Relaxed surfaces of Hf11N12 (P-1)

Miller indices refer to the conventional cell with roughly a = 6.4 Å, b = 7.1 Å, c = 7.1 Å, alpha = 95.7°, beta = 102.9°, gamma = 116.6°. A slab's termination, or an adsorbate's site, needn't be the most stable one. Unless it was free, the lattice is the bulk crystal's, which may come from another functional.

A (001) slab (22 Hf and 24 N atoms), relaxed in r2SCAN:
46
Lattice="6.3766 0 0 3.19 6.3648 0 0 0 26.4949" pbc="T T F"
N 4.785 4.786 7.428
N 1.599 1.604 7.59
N 4.786 1.597 7.585
N 7.971 4.785 7.588
Hf 3.216 3.217 7.74
Hf 6.353 3.217 7.748
Hf 6.355 6.349 7.753
Hf 3.218 6.353 7.752
N 3.254 0.047 9.842
N 6.315 0.043 9.842
N 3.127 3.159 9.818
N 6.446 3.166 9.836
Hf 1.591 1.485 9.888
Hf 4.789 1.723 9.885
Hf 7.976 4.785 9.88
Hf 3.223 3.225 12.018
Hf 6.356 3.217 12.048
Hf 3.22 6.354 12.054
Hf 6.362 6.362 12.054
N 1.607 1.615 12.157
N 4.787 1.597 12.159
N 4.79 4.791 12.227
N 7.978 4.788 12.159
N 3.188 0.008 14.338
N 6.385 0.026 14.336
N 3.195 3.196 14.268
N 6.383 3.199 14.336
Hf 1.623 1.626 14.441
Hf 4.764 1.634 14.441
Hf 8.006 4.77 14.447
Hf 4.762 4.763 14.476
Hf 3.204 0.137 16.607
Hf 6.386 3.202 16.615
Hf 3.196 6.265 16.61
N 1.541 1.576 16.653
N 4.856 1.579 16.653
N 4.858 4.828 16.677
N 7.916 4.822 16.659
Hf 1.629 1.639 18.742
Hf 4.767 1.634 18.743
Hf 8.008 4.77 18.747
Hf 4.769 4.77 18.754
N 3.196 0.018 18.905
N 6.386 0.026 18.91
N 6.39 3.202 18.907
N 3.2 3.202 19.066

A (21-1) slab (55 Hf and 60 N atoms), relaxed in r2SCAN:
115
Lattice="9.5705 0 0 -3.1569 12.7521 0 0 0 24.2071" pbc="T T F"
N 4.786 4.761 7.41
Hf 9.557 0.041 7.604
N 1.593 1.608 7.578
N 4.773 1.589 7.555
N 7.988 1.648 7.572
N 1.605 4.792 7.582
N 7.987 4.816 7.571
N -1.711 7.868 7.625
N 1.742 7.869 7.564
N 4.811 7.987 7.597
N 4.816 11.185 7.565
N -1.689 11.279 7.607
N 1.746 11.29 7.64
Hf 6.384 0.073 7.719
Hf 0.008 3.234 7.73
Hf 3.235 3.207 7.748
Hf 6.339 3.237 7.737
Hf 3.25 6.304 7.739
Hf 0.013 6.489 7.685
Hf 3.129 9.561 7.674
Hf 6.491 9.556 7.681
Hf 0.036 12.707 7.704
Hf 6.345 6.315 7.76
N 6.4 12.749 9.7
N 3.197 0.023 9.832
N 6.376 0.013 9.848
N 3.13 3.146 9.843
N 6.431 3.172 9.812
N 0.005 6.383 9.822
N 3.154 6.445 9.847
Hf -1.5 8.069 9.839
Hf 1.537 8.062 9.758
N 3.225 9.587 9.812
N 6.388 9.569 9.809
Hf 1.558 11.109 9.85
Hf 1.536 1.545 9.924
Hf 8.042 1.573 9.943
Hf 4.803 1.672 9.877
N 0.026 3.224 9.856
Hf 1.669 4.82 9.88
Hf 7.928 4.796 9.874
N 6.444 6.455 9.862
Hf 4.778 7.924 9.87
Hf -1.555 11.161 9.862
Hf 4.841 11.206 9.881
N 0.018 9.61 9.956
Hf 6.319 3.279 11.983
N 1.618 7.954 12.034
Hf 6.457 0.047 12.114
N 4.772 1.598 12.123
N 1.675 1.693 12.117
N 7.918 1.669 12.113
Hf -0.02 3.131 12.099
Hf 3.271 3.288 12.085
N 1.588 4.787 12.111
N 8.004 4.815 12.125
Hf 6.347 6.347 12.099
Hf 0.062 6.448 12.108
Hf 3.205 6.397 12.104
N -1.595 7.98 12.082
N 4.822 8.007 12.096
Hf 3.138 9.507 12.122
Hf 6.429 9.664 12.108
N -1.508 11.126 12.094
N 4.734 11.102 12.09
N 1.637 11.197 12.084
Hf -0.048 12.748 12.093
N 4.791 4.841 12.173
Hf 0.09 9.516 12.224
Hf 1.568 1.589 14.326
Hf 7.965 1.634 14.345
N 6.391 3.185 14.251
Hf 1.631 4.871 14.337
N -0.035 6.34 14.345
Hf -1.519 7.999 14.333
Hf 4.74 7.975 14.327
Hf 1.606 11.123 14.33
Hf -1.633 11.222 14.264
Hf 4.874 11.25 14.283
N 3.19 0.03 14.359
N 6.369 0.02 14.375
Hf 4.851 1.686 14.357
N 0.021 3.226 14.398
N 3.184 3.208 14.395
Hf 4.872 4.733 14.449
Hf 7.909 4.726 14.368
N 3.255 6.35 14.36
N 6.404 6.412 14.385
N -0.022 9.623 14.395
N 3.279 9.649 14.364
N 6.383 9.571 14.351
N 0.01 0.045 14.507
Hf 0.064 6.48 16.447
Hf 6.373 0.088 16.503
Hf -0.082 3.239 16.526
Hf 3.28 3.233 16.533
Hf 6.397 6.306 16.522
Hf 3.159 6.491 16.468
Hf 0.07 9.558 16.471
Hf 3.174 9.587 16.46
Hf 6.401 9.561 16.477
Hf 0.025 12.722 16.488
Hf 0.009 0.002 16.604
N 4.663 1.505 16.567
N 8.098 1.516 16.6
N 1.593 1.61 16.643
N 1.598 4.808 16.61
N 4.667 4.926 16.643
N 8.12 4.926 16.582
N -1.577 7.979 16.636
N 4.804 8.003 16.626
N -1.579 11.147 16.635
N 4.816 11.187 16.629
N 1.636 11.206 16.652
N 1.623 8.034 16.797

A (1-20) slab (33 Hf and 36 N atoms), relaxed in r2SCAN:
69
Lattice="7.1355 0 0 3.5426 10.9308 0 0 0 25.2622" pbc="T T F"
N 6.934 8.677 7.574
Hf 5 9.319 7.728
N 10.007 10.02 7.787
Hf 7.921 10.481 7.998
N 2.11 0.313 8.113
Hf 7.143 1.05 8.433
N 4.975 1.675 8.403
N 7.846 3.097 8.496
Hf 2.837 2.346 8.707
N 3.565 4.398 8.946
Hf 5.732 3.688 8.986
Hf 8.529 5.014 9.242
N 6.402 5.762 9.267
Hf 4.219 6.413 9.457
Hf 7.147 7.81 9.469
N 9.237 7.118 9.554
N 5 8.627 9.768
Hf 9.936 9.185 9.827
N 7.832 10.015 10.08
Hf 5.652 10.752 10.335
N 7.131 0.387 10.429
Hf 5.095 1.173 10.637
N 2.93 1.828 10.745
N 5.621 3.286 11.042
Hf 3.459 3.931 11.229
N 8.55 4.707 11.303
Hf 6.456 5.312 11.515
N 4.279 6.047 11.537
N 7.094 7.459 11.799
Hf 9.286 6.816 11.851
Hf 4.926 8.165 12.034
N 9.985 8.88 12.061
Hf 7.891 9.492 12.328
N 5.711 10.236 12.485
Hf 0 0 12.631
N 4.967 0.695 12.777
Hf 2.787 1.438 12.935
N 0.693 2.05 13.201
Hf 5.752 2.766 13.228
Hf 1.392 4.115 13.411
N 3.584 3.472 13.463
N 6.399 4.884 13.725
Hf 4.222 5.619 13.747
N 2.128 6.224 13.959
Hf 7.219 7 14.033
N 5.057 7.644 14.22
N 7.748 9.102 14.517
Hf 5.583 9.758 14.625
N 3.548 10.543 14.833
Hf 5.026 0.179 14.927
N 2.846 0.916 15.183
Hf 0.742 1.746 15.435
N 5.678 2.303 15.494
N 1.441 3.813 15.708
Hf 3.531 3.121 15.793
Hf 6.459 4.518 15.805
N 4.276 5.169 15.995
Hf 2.149 5.917 16.02
N 7.113 6.532 16.316
Hf 4.946 7.243 16.276
Hf 7.841 8.585 16.555
N 2.832 7.833 16.767
Hf 3.535 9.881 16.829
N 5.703 9.255 16.859
N 8.568 10.617 17.149
Hf 2.757 0.45 17.264
N 0.671 0.91 17.475
Hf 5.678 1.612 17.535
N 3.744 2.254 17.689
